Relaxed crystal structures

AcHg2O (P21/m), relaxed in r2SCAN:
{"group": "P2_1/m", "cell": {"a": 4.263, "b": 4.277, "c": 11.077, "beta": 100.24}, "sites": [["Ac", "2e", 0.1974, 0.25, 0.3851], ["Hg", "2e", 0.2046, 0.25, 0.0659], ["Hg", "2e", 0.3699, 0.25, 0.8036], ["O", "2e", 0.7492, 0.25, 0.5008]]}

AcHg2O (P4/nmm), relaxed in r2SCAN:
{"group": "P4/nmm", "origin": 2, "cell": {"a": 4.458, "c": 9.629}, "sites": [["O", "2a", 0.75, 0.25, 0], ["Hg", "2b", 0.75, 0.25, 0.5], ["Ac", "2c", 0.25, 0.25, 0.1204], ["Hg", "2c", 0.25, 0.25, 0.7024]]}

AgHgAsO4 (Fdd2), relaxed in r2SCAN:
{"group": "Fdd2", "cell": {"a": 6.175, "b": 12.177, "c": 10.752}, "sites": [["Ag", "8a", 0, 0, 0], ["Hg", "8a", 0, 0, 0.3754], ["As", "8a", 0, 0, 0.6901], ["O", "16b", 0.0826, 0.1767, 0.0318], ["O", "16b", 0.1146, 0.3334, 0.8379]]}

TmHgO (P4/nmm), relaxed in r2SCAN:
{"group": "P4/nmm", "origin": 2, "cell": {"a": 3.801, "c": 7.734}, "sites": [["Tm", "2c", 0.25, 0.25, 0.1376], ["Hg", "2c", 0.25, 0.25, 0.5992], ["O", "2a", 0.75, 0.25, 0]]}

Hg5O4Br2 (Ibam), relaxed in r2SCAN:
{"group": "Ibam", "cell": {"a": 6.247, "b": 12.058, "c": 11.678}, "sites": [["Hg", "4a", 0, 0, 0.25], ["Hg", "8g", 0, 0.3433, 0.25], ["Hg", "8j", 0.2148, 0.1421, 0], ["O", "16k", 0.2028, 0.1437, 0.178], ["Br", "8j", 0.2313, 0.3924, 0]]}

Cu2HgO4 (C2/m), relaxed in r2SCAN:
{"group": "C2/m", "cell": {"a": 6.488, "b": 5.386, "c": 5.63, "beta": 102.54}, "sites": [["Hg", "2a", 0, 0, 0], ["Cu", "4f", 0.25, 0.25, 0.5], ["O", "4i", 0.2681, 0, 0.2854], ["O", "4i", 0.2269, 0, 0.7069]]}

AgHgAsO4 (Cmcm), relaxed in r2SCAN:
{"group": "Cmcm", "cell": {"a": 5.968, "b": 9.279, "c": 7.145}, "sites": [["Hg", "4a", 0, 0, 0], ["As", "4c", 0, 0.3391, 0.25], ["Ag", "4c", 0, 0.6804, 0.25], ["O", "8f", 0, 0.2362, 0.0543], ["O", "8g", 0.2274, 0.4507, 0.25]]}
